Relaxed point defects in La2PtCu (Pmc21)

Each is one defect in a periodic cell, named by the atoms that it adds and removes. Nearby atoms may have rearranged, and its site needn't be the most stable one. Unless it was free, the lattice is the bulk crystal's, which may come from another functional.

One Cu vacancy (Cu11La24Pt12), relaxed in r2SCAN:
47
Lattice="0 5.7776 -7.576 0 0 -15.1519 -13.7813 0 -30.3039" pbc="T T T"
Pt -13.773 2.195 -48.149
La -13.767 0.701 -45.437
Pt -13.768 3.593 -44.36
Cu -11.484 5.101 -43.807
La -11.484 2.255 -42.591
La -13.779 5.098 -41.68
La -9.19 5.098 -41.68
La -11.484 3.469 -38.897
Pt -13.772 3.583 -36.789
Pt -9.197 3.583 -36.789
Cu -11.484 5.107 -36.197
Cu -6.9 5.089 -36.195
La -11.484 2.257 -35.101
La -9.187 5.09 -34.107
Pt -9.195 2.195 -32.997
Cu -11.484 0.659 -32.408
La -11.484 3.487 -31.275
La -6.907 3.537 -31.3
La -9.202 0.701 -30.285
Pt -9.201 3.593 -29.208
Pt -4.594 3.602 -29.207
Cu -6.902 5.089 -28.643
La -6.884 2.233 -27.511
La -4.594 5.052 -26.505
Pt -9.125 2.241 -25.438
Pt -4.594 2.159 -25.413
Cu -6.885 0.669 -24.84
La -6.894 3.529 -23.704
La -2.293 3.529 -23.704
La -9.181 0.701 -22.742
La -4.594 0.712 -22.716
Pt -4.594 3.601 -21.628
Cu -2.287 5.089 -21.043
La -6.897 2.228 -19.926
La -2.291 2.228 -19.926
La 0 5.09 -18.955
La -4.594 5.056 -18.942
Pt -4.594 2.173 -17.843
Cu -6.896 0.679 -17.258
Cu -2.292 0.679 -17.258
La -2.28 3.537 -16.149
La -4.594 0.711 -15.154
Cu -2.286 5.089 -13.491
La -2.304 2.233 -12.359
Pt -0.062 2.241 -10.286
Cu -2.302 0.669 -9.688
La -0.007 0.701 -7.59
